Relaxed surfaces of Sc4SeAs3 (I4/mmm)

Miller indices refer to the conventional cell with roughly a = 5.5 Å, c = 11.0 Å. A slab's termination, or an adsorbate's site, needn't be the most stable one. Unless it was free, the lattice is the bulk crystal's, which may come from another functional.

A (001) slab (6 As, 8 Sc and 2 Se atoms), relaxed in RPBE with the first 8 atoms held:
16
Lattice="5.5293 0 0 0 5.5293 0 0 0 23.2677" pbc="T T F"
As 0 0 6.028
Se 2.765 2.765 6.063
Sc 2.765 0 6.365
Sc 0 2.765 6.365
Sc 0 0 8.91
As 2.765 0 8.969
As 0 2.765 8.969
Sc 2.765 2.765 9.029
Se 0 0 11.688
As 2.765 2.765 11.71
Sc 2.765 0 11.753
Sc 0 2.765 11.753
Sc 0 0 14.371
Sc 2.765 2.765 14.352
As 2.765 0 14.586
As 0 2.765 14.586

A (001) slab with N added as an adsorbate (6 As, 1 N, 8 Sc and 2 Se atoms), relaxed in RPBE with the first 8 atoms held:
17
Lattice="5.5293 0 0 0 5.5293 0 0 0 23.2677" pbc="T T F"
As 2.765 0 6.171
As 0 2.765 6.171
Sc 0 0 6.357
Sc 2.765 2.765 6.392
Se 0 0 9.029
Sc 2.765 0 9.029
Sc 0 2.765 9.029
As 2.765 2.765 9.029
Sc 2.739 2.739 11.781
As 5.506 2.786 11.781
As 2.786 5.506 11.781
Sc 0.014 0.014 11.859
Se 2.599 2.599 14.54
Sc 5.366 3.024 14.553
Sc 3.024 5.366 14.553
As 0.267 0.267 14.735
N 4.575 4.575 15.553

A (001) slab with N added as an adsorbate (6 As, 1 N, 8 Sc and 2 Se atoms), relaxed in RPBE with the first 8 atoms held:
17
Lattice="5.5293 0 0 0 5.5293 0 0 0 23.2677" pbc="T T F"
As 0 0 6.028
Se 2.765 2.765 6.063
Sc 2.765 0 6.365
Sc 0 2.765 6.365
Sc 0 0 8.91
As 2.765 0 8.969
As 0 2.765 8.969
Sc 2.765 2.765 9.029
Sc 2.755 0.001 11.738
As 2.725 2.779 11.728
Se 5.526 5.507 11.705
Sc 5.488 2.738 11.819
As 5.359 2.613 14.46
Sc 2.595 3.022 14.53
As 3.009 0.263 14.591
Sc 0.259 5.375 14.577
N 1.838 4.605 15.542

A (001) slab (6 As, 8 Sc and 2 Se atoms), relaxed in RPBE with the first 8 atoms held:
16
Lattice="5.5293 0 0 0 5.5293 0 0 0 23.2677" pbc="T T F"
As 2.765 0 6.171
As 0 2.765 6.171
Sc 0 0 6.357
Sc 2.765 2.765 6.392
Se 0 0 9.029
Sc 2.765 0 9.029
Sc 0 2.765 9.029
As 2.765 2.765 9.029
Sc 2.762 2.762 11.76
As 5.527 2.763 11.756
As 2.763 5.527 11.756
Sc 5.527 5.527 11.87
Sc 5.521 2.757 14.368
Sc 2.757 5.521 14.368
Se 2.756 2.756 14.7
As 5.521 5.521 14.722
